Relaxed crystal structures

Eu3AsCl3 (Pm-3m), relaxed in r2SCAN+rVV10:
{"group": "Pm-3m", "cell": {"a": 5.909}, "sites": [["Eu", "3c", 0, 0.5, 0.5], ["As", "1b", 0.5, 0.5, 0.5], ["Cl", "3d", 0.5, 0, 0]]}

LiEuAs (Pnma), relaxed in r2SCAN+rVV10:
{"group": "Pnma", "cell": {"a": 7.394, "b": 4.43, "c": 7.874}, "sites": [["Eu", "4c", 0.0081, 0.25, 0.7054], ["Li", "4c", 0.1586, 0.25, 0.0734], ["As", "4c", 0.2742, 0.25, 0.4048]]}

Eu4As2O (I4/mmm), relaxed in r2SCAN+rVV10:
{"group": "I4/mmm", "cell": {"a": 4.71, "c": 15.83}, "sites": [["Eu", "4c", 0, 0.5, 0], ["Eu", "4e", 0, 0, 0.3275], ["As", "4e", 0, 0, 0.1353], ["O", "2b", 0, 0, 0.5]]}

LiEuAs (P63/mmc), relaxed in r2SCAN+rVV10:
{"group": "P6_3/mmc", "cell": {"a": 4.417, "c": 7.744}, "sites": [["Eu", "2a", 0, 0, 0], ["Li", "2d", "1/3", "2/3", 0.75], ["As", "2c", "1/3", "2/3", 0.25]]}

EuCuAs (P63/mmc), relaxed in r2SCAN+rVV10:
{"group": "P6_3/mmc", "cell": {"a": 4.166, "c": 8.243}, "sites": [["Eu", "2a", 0, 0, 0], ["Cu", "2d", "1/3", "2/3", 0.75], ["As", "2c", "1/3", "2/3", 0.25]]}

LiEuAs (P-6m2), relaxed in r2SCAN+rVV10:
{"group": "P-6m2", "cell": {"a": 4.366, "c": 11.967}, "sites": [["Eu", "2g", 0, 0, 0.1654], ["Eu", "1b", 0, 0, 0.5], ["As", "1c", "1/3", "2/3", 0], ["Li", "1e", "2/3", "1/3", 0], ["As", "2i", "2/3", "1/3", 0.3245], ["Li", "2h", "1/3", "2/3", 0.3328]]}

Sr6SbAsN2 (Fm-3m), no spin, relaxed in r2SCAN+rVV10:
{"group": "Fm-3m", "cell": {"a": 10.232}, "sites": [["Sr", "24d", 0, 0.25, 0.25], ["As", "4a", 0, 0, 0], ["Sb", "4b", 0.5, 0.5, 0.5], ["N", "8c", 0.25, 0.25, 0.25]]}

Li4Eu3GeAs2 (R-3m), relaxed in r2SCAN+rVV10:
{"group": "R-3m", "cell": {"a": 4.476, "c": 35.99}, "sites": [["Ge", "3a", 0, 0, 0], ["As", "6c", 0, 0, 0.2204], ["Eu", "3b", 0, 0, 0.5], ["Eu", "6c", 0, 0, 0.395], ["Li", "6c", 0, 0, 0.1129], ["Li", "6c", 0, 0, 0.3143]]}

Eu3Be3Si2As (P-6m2), relaxed in r2SCAN+rVV10:
{"group": "P-6m2", "cell": {"a": 3.933, "c": 12.999}, "sites": [["Eu", "2g", 0, 0, 0.173], ["Eu", "1b", 0, 0, 0.5], ["As", "1c", "1/3", "2/3", 0], ["Be", "1e", "2/3", "1/3", 0], ["Si", "2i", "2/3", "1/3", 0.333], ["Be", "2h", "1/3", "2/3", 0.3354]]}

Eu3Be4Si2As2 (P-3m1), relaxed in r2SCAN+rVV10:
{"group": "P-3m1", "cell": {"a": 3.932, "c": 15.49}, "sites": [["Eu", "1a", 0, 0, 0], ["Eu", "2c", 0, 0, 0.2767], ["Si", "2d", "1/3", "2/3", 0.1396], ["Be", "2d", "1/3", "2/3", 0.8612], ["As", "2d", "1/3", "2/3", 0.5949], ["Be", "2d", "1/3", "2/3", 0.4444]]}

Eu2Be2AsP (P-6m2), relaxed in r2SCAN:
{"group": "P-6m2", "cell": {"a": 3.813, "c": 8.876}, "sites": [["Eu", "2g", 0, 0, 0.2558], ["As", "1c", "1/3", "2/3", 0], ["Be", "1e", "2/3", "1/3", 0], ["P", "1f", "2/3", "1/3", 0.5], ["Be", "1d", "1/3", "2/3", 0.5]]}

Eu3Be3AsP2 (P-62m), relaxed in r2SCAN+rVV10:
{"group": "P-62m", "cell": {"a": 6.572, "c": 4.388}, "sites": [["Eu", "3f", 0.6639, 0, 0], ["Be", "3g", 0.3422, 0, 0.5], ["As", "1b", 0, 0, 0.5], ["P", "2d", "1/3", "2/3", 0.5]]}

Eu3Be3AsP2 (P-62m), relaxed in r2SCAN:
{"group": "P-62m", "cell": {"a": 6.588, "c": 4.425}, "sites": [["Eu", "3f", 0.6639, 0, 0], ["Be", "3g", 0.3423, 0, 0.5], ["As", "1b", 0, 0, 0.5], ["P", "2d", "1/3", "2/3", 0.5]]}
